Relaxed structures from a DFT study of the gas-phase protolysis Si(CH3)3(N(CH3)2) + HI → SiI(CH3)3 + HN(CH3)2

They can include metastable forms and fragments. Learned potentials proposed many of the starting structures.

An intermediate (5 C, 16 H, 1 I, 1 N and 1 Si atoms, singlet), relaxed in ωB97X-D3(BJ):
24
pbc="F F F"
C 1.746 -1.173 -0.038
H 1.731 -1.432 -1.106
H 2.784 -1.037 0.3
H 1.295 -1.981 0.552
N 0.994 0.078 0.196
C 1.64 1.242 -0.448
H 2.673 1.327 -0.081
H 1.099 2.155 -0.171
H 1.64 1.122 -1.54
Si -0.827 -0.051 -0.099
C -1.539 1.564 0.459
H -2.637 1.477 0.505
H -1.173 1.798 1.473
H -1.298 2.4 -0.215
C -1.035 -0.346 -1.926
H -2.111 -0.437 -2.151
H -0.645 0.486 -2.532
H -0.553 -1.278 -2.258
C -1.401 -1.476 0.935
H -1.029 -1.357 1.966
H -2.503 -1.475 0.968
H -1.079 -2.452 0.543
I 1.167 0.587 3.405
H 1.06 0.259 1.263
